Relaxed crystal structures

Hf8As16H (Pm), no spin, relaxed in r2SCAN:
{"group": "Pm", "cell": {"a": 6.827, "b": 7.406, "c": 8.968, "beta": 89.98}, "sites": [["Hf", "1a", 0.2271, 0, 0.1622], ["Hf", "1a", 0.7339, 0, 0.3356], ["Hf", "1b", 0.2255, 0.5, 0.1607], ["Hf", "1b", 0.7328, 0.5, 0.3362], ["Hf", "2c", 0.7753, 0.2498, 0.8378], ["Hf", "2c", 0.2741, 0.2499, 0.6623], ["As", "1a", 0.0822, 0, 0.8516], ["As", "1a", 0.5827, 0, 0.6464], ["As", "1a", 0.1166, 0, 0.4595], ["As", "1a", 0.6201, 0, 0.0407], ["As", "1b", 0.0824, 0.5, 0.8513], ["As", "1b", 0.5836, 0.5, 0.6478], ["As", "1b", 0.1189, 0.5, 0.4587], ["As", "1b", 0.6188, 0.5, 0.0414], ["As", "2c", 0.9221, 0.2497, 0.1461], ["As", "2c", 0.4173, 0.2644, 0.3581], ["As", "2c", 0.8812, 0.2498, 0.5425], ["As", "2c", 0.3832, 0.25, 0.9574], ["H", "1a", 0.444, 0, 0.3238]]}

Hf24BAs48 (Pm), no spin, relaxed in r2SCAN:
{"group": "Pm", "cell": {"a": 13.675, "b": 11.036, "c": 9.019, "beta": 90.48}, "sites": [["Hf", "1a", 0.1136, 0, 0.1622], ["Hf", "1a", 0.619, 0, 0.1566], ["Hf", "1a", 0.3841, 0, 0.3085], ["Hf", "1a", 0.8631, 0, 0.3384], ["Hf", "2c", 0.1139, 0.3349, 0.1649], ["Hf", "2c", 0.6162, 0.3348, 0.1595], ["Hf", "2c", 0.3677, 0.3324, 0.3373], ["Hf", "2c", 0.865, 0.3337, 0.3392], ["Hf", "1b", 0.3881, 0.5, 0.838], ["Hf", "1b", 0.8886, 0.5, 0.8396], ["Hf", "1b", 0.1395, 0.5, 0.6642], ["Hf", "1b", 0.6389, 0.5, 0.66], ["Hf", "2c", 0.3905, 0.1697, 0.8367], ["Hf", "2c", 0.8882, 0.1669, 0.8411], ["Hf", "2c", 0.1342, 0.1664, 0.6705], ["Hf", "2c", 0.64, 0.167, 0.6608], ["As", "1a", 0.0386, 0, 0.8595], ["As", "1a", 0.5432, 0, 0.8487], ["As", "1a", 0.2774, 0, 0.6933], ["As", "1a", 0.7931, 0, 0.6493], ["As", "1a", 0.0531, 0, 0.4608], ["As", "1a", 0.5672, 0, 0.4532], ["As", "1a", 0.3108, 0, 0.0354], ["As", "1a", 0.8116, 0, 0.0426], ["As", "2c", 0.0418, 0.3345, 0.8551], ["As", "2c", 0.5439, 0.3351, 0.8486], ["As", "2c", 0.2916, 0.3323, 0.648], ["As", "2c", 0.7933, 0.334, 0.6484], ["As", "2c", 0.0613, 0.3319, 0.4592], ["As", "2c", 0.5607, 0.3325, 0.4564], ["As", "2c", 0.3115, 0.3339, 0.0435], ["As", "2c", 0.8115, 0.3338, 0.0431], ["As", "1b", 0.4615, 0.5, 0.1468], ["As", "1b", 0.9617, 0.5, 0.1496], ["As", "1b", 0.2122, 0.5, 0.3548], ["As", "1b", 0.7107, 0.5, 0.3526], ["As", "1b", 0.4424, 0.5, 0.5432], ["As", "1b", 0.944, 0.5, 0.5438], ["As", "1b", 0.1924, 0.5, 0.9607], ["As", "1b", 0.6932, 0.5, 0.956], ["As", "2c", 0.4676, 0.1722, 0.1365], ["As", "2c", 0.9607, 0.1673, 0.1515], ["As", "2c", 0.2214, 0.157, 0.3535], ["As", "2c", 0.711, 0.1674, 0.3506], ["As", "2c", 0.4455, 0.1623, 0.5384], ["As", "2c", 0.9393, 0.1677, 0.5449], ["As", "2c", 0.1899, 0.1693, 0.9623], ["As", "2c", 0.6936, 0.1675, 0.9557], ["B", "1a", 0.2655, 0, 0.4783]]}

C3As4 (P-43m), no spin, relaxed in r2SCAN:
{"group": "P-43m", "cell": {"a": 4.568}, "sites": [["C", "3c", 0, 0.5, 0.5], ["As", "4e", 0.2286, 0.2286, 0.2286]]}
